Relaxed surfaces of AlB31N32 (P-43m)

Miller indices refer to the conventional cell with roughly a = 7.3 Å. A slab's termination, or an adsorbate's site, needn't be the most stable one. Unless it was free, the lattice is the bulk crystal's, which may come from another functional.

A (110) slab (2 Al, 62 B and 64 N atoms), relaxed in r2SCAN with the first 64 atoms held:
128
Lattice="7.2725 0 0 0 10.2848 0 0 0 23.107" pbc="T T F"
Al 0 0 9.572
B 3.636 0 9.572
N 2.729 1.285 9.572
N 6.259 1.433 9.572
B 3.631 2.576 9.572
B 7.252 2.612 9.572
N 2.727 3.857 9.572
N 6.362 3.882 9.572
B 0 5.142 9.572
B 3.636 5.142 9.572
N 2.727 6.428 9.572
N 6.362 6.403 9.572
B 3.631 7.709 9.572
B 7.252 7.673 9.572
N 6.259 8.852 9.572
N 2.729 9 9.572
N 0.911 5.142 10.832
N 4.543 0 10.857
B 1.847 1.292 10.892
B 5.426 1.32 10.863
N 0.909 2.572 10.859
N 4.527 2.585 10.869
B 1.822 3.855 10.851
B 5.451 3.863 10.859
N 4.545 5.142 10.857
B 1.822 6.429 10.851
B 5.451 6.422 10.859
N 0.909 7.712 10.859
N 4.527 7.7 10.869
B 1.847 8.993 10.892
B 5.426 8.965 10.863
N 1.013 0 11.005
B 3.642 0 12.148
N 6.364 1.287 12.144
B 0 2.571 12.143
B 3.636 2.571 12.143
N 2.745 3.845 12.129
N 6.364 3.855 12.142
B 0.02 5.142 12.102
B 3.642 5.142 12.138
N 2.745 6.439 12.129
N 6.364 6.43 12.142
B 0 7.714 12.143
B 3.636 7.714 12.143
N 6.364 8.997 12.144
B 0.02 0 12.184
N 2.745 1.297 12.157
N 2.745 8.988 12.157
N 1.013 5.142 13.281
N 4.545 0 13.428
B 1.822 1.287 13.435
B 5.451 1.279 13.427
N 0.909 2.57 13.427
N 4.527 2.557 13.417
B 5.426 3.822 13.423
B 1.847 3.851 13.394
N 4.543 5.142 13.429
B 1.847 6.434 13.394
B 5.426 6.463 13.423
N 0.909 7.715 13.427
N 4.527 7.727 13.417
B 1.822 8.998 13.435
B 5.451 9.005 13.427
N 0.911 0 13.454
N 2.845 1.302 6.981
N 6.412 1.291 7.033
N 2.783 3.865 7.012
N 6.421 3.86 7.029
N 2.783 6.42 7.012
N 6.421 6.425 7.029
N 2.845 8.983 6.981
N 6.412 8.993 7.033
B 3.485 0 7.21
B 7.093 0 7.17
B 3.466 2.593 7.212
B 7.082 2.576 7.229
B 3.445 5.142 7.227
B 7.087 5.142 7.233
B 3.466 7.692 7.212
B 7.082 7.709 7.229
N 1.025 0 8.048
B 1.846 1.295 8.163
B 5.419 1.321 8.233
N 0.935 2.571 8.236
N 4.548 2.595 8.248
B 1.813 3.86 8.227
B 5.441 3.867 8.236
N 0.931 5.142 8.249
B 1.813 6.425 8.227
B 5.441 6.418 8.236
N 0.935 7.713 8.236
N 4.548 7.689 8.248
B 1.846 8.99 8.163
B 5.419 8.964 8.233
N 4.568 0 8.264
N 4.559 5.142 8.256
N 2.741 1.28 14.736
B 3.62 2.556 14.749
N 2.761 3.852 14.722
B 3.639 5.142 14.743
N 2.761 6.432 14.722
B 3.62 7.729 14.749
N 2.741 9.004 14.736
B 3.621 0 14.759
B 7.263 0 14.785
N 6.379 1.264 14.761
B 7.254 2.532 14.774
N 6.291 3.718 14.752
N 6.291 6.567 14.752
B 7.254 7.753 14.774
N 6.379 9.021 14.761
Al 0.055 5.142 14.884
B 1.638 1.282 15.775
B 5.244 1.277 15.777
B 1.744 3.84 15.848
B 5.209 3.814 15.778
B 1.744 6.445 15.848
B 5.209 6.471 15.778
B 1.638 9.002 15.775
B 5.244 9.008 15.777
N 0.978 0 15.993
N 4.585 0 15.976
N 4.546 2.542 16.004
N 0.992 2.576 15.985
N 4.603 5.142 15.972
N 0.992 7.709 15.985
N 4.546 7.743 16.004
N 1.235 5.142 16.258

A (110) slab (2 Al, 62 B and 64 N atoms), relaxed in r2SCAN with the first 64 atoms held:
128
Lattice="7.2725 0 0 0 10.2848 0 0 0 22.9444" pbc="T T F"
N 1.013 0 9.409
B 1.847 1.292 9.522
N 4.527 2.585 9.545
N 4.527 7.7 9.545
B 1.847 8.993 9.522
N 4.543 0 9.557
B 5.426 1.32 9.55
N 0.909 2.572 9.555
B 1.822 3.855 9.563
B 5.451 3.863 9.555
N 0.911 5.142 9.582
N 4.545 5.142 9.556
B 1.822 6.429 9.563
B 5.451 6.422 9.555
N 0.909 7.712 9.555
B 5.426 8.965 9.55
Al 0 0 10.842
B 3.636 0 10.842
N 2.729 1.285 10.842
N 6.259 1.433 10.842
B 3.631 2.576 10.842
B 7.252 2.612 10.842
N 2.727 3.857 10.842
N 6.362 3.882 10.842
B 0 5.142 10.842
B 3.636 5.142 10.842
N 2.727 6.428 10.842
N 6.362 6.403 10.842
B 3.631 7.709 10.842
B 7.252 7.673 10.842
N 6.259 8.852 10.842
N 2.729 9 10.842
N 4.543 0 12.127
B 5.426 1.32 12.134
N 0.909 2.572 12.129
N 4.527 2.585 12.139
B 1.822 3.855 12.121
B 5.451 3.863 12.129
N 0.911 5.142 12.102
N 4.545 5.142 12.128
B 1.822 6.429 12.121
B 5.451 6.422 12.129
N 0.909 7.712 12.129
N 4.527 7.7 12.139
B 5.426 8.965 12.134
B 1.847 1.292 12.162
B 1.847 8.993 12.162
N 1.013 0 12.275
B 3.642 0 13.418
N 2.745 1.297 13.427
N 6.364 1.287 13.414
B 0 2.571 13.413
B 3.636 2.571 13.413
N 2.745 3.845 13.399
N 6.364 3.855 13.412
B 0.02 5.142 13.373
B 3.642 5.142 13.408
N 2.745 6.439 13.399
N 6.364 6.43 13.412
B 0 7.714 13.413
B 3.636 7.714 13.413
N 2.745 8.988 13.427
N 6.364 8.997 13.414
B 0.02 0 13.454
N 0.999 0 6.937
N 4.627 0 7.004
N 0.976 2.575 7.005
N 4.626 2.578 7.004
N 0.966 5.142 7.019
N 4.616 5.142 7.015
N 0.976 7.71 7.005
N 4.626 7.707 7.004
B 1.651 1.289 7.182
B 5.283 1.289 7.211
B 1.632 3.861 7.219
B 5.282 3.86 7.219
B 1.632 6.424 7.219
B 5.282 6.424 7.219
B 1.651 8.996 7.182
B 5.283 8.995 7.211
B 0.026 0 8.164
B 3.643 0 8.202
N 2.771 1.299 8.21
N 6.399 1.287 8.232
B 0.001 2.574 8.218
B 3.635 2.584 8.204
N 2.748 3.862 8.237
N 6.39 3.858 8.248
B 3.63 5.142 8.217
B 7.271 5.142 8.234
N 2.748 6.423 8.237
N 6.39 6.426 8.248
B 0.001 7.711 8.218
B 3.635 7.701 8.204
N 2.771 8.986 8.21
N 6.399 8.997 8.232
N 0.993 5.142 14.614
N 4.556 0 14.72
B 5.437 1.278 14.745
N 0.922 2.565 14.726
N 4.554 2.57 14.72
B 1.822 3.86 14.691
B 1.822 6.425 14.691
N 0.922 7.72 14.726
N 4.554 7.715 14.72
B 5.437 9.007 14.745
N 0.949 0 14.765
B 1.818 1.29 14.758
B 5.466 3.84 14.776
N 4.584 5.142 14.754
B 5.466 6.445 14.776
B 1.818 8.995 14.758
B 7.094 0 15.747
B 3.45 5.142 15.743
B 3.454 0 15.757
B 7.057 2.497 15.763
B 3.449 2.571 15.752
B 3.449 7.714 15.752
B 7.057 7.788 15.763
N 6.411 1.235 15.948
N 6.411 9.049 15.948
N 2.796 1.289 15.976
N 2.769 3.865 15.959
N 2.769 6.42 15.959
N 2.796 8.996 15.976
N 6.327 3.678 16.055
N 6.327 6.606 16.055
Al 0.018 5.142 16.158
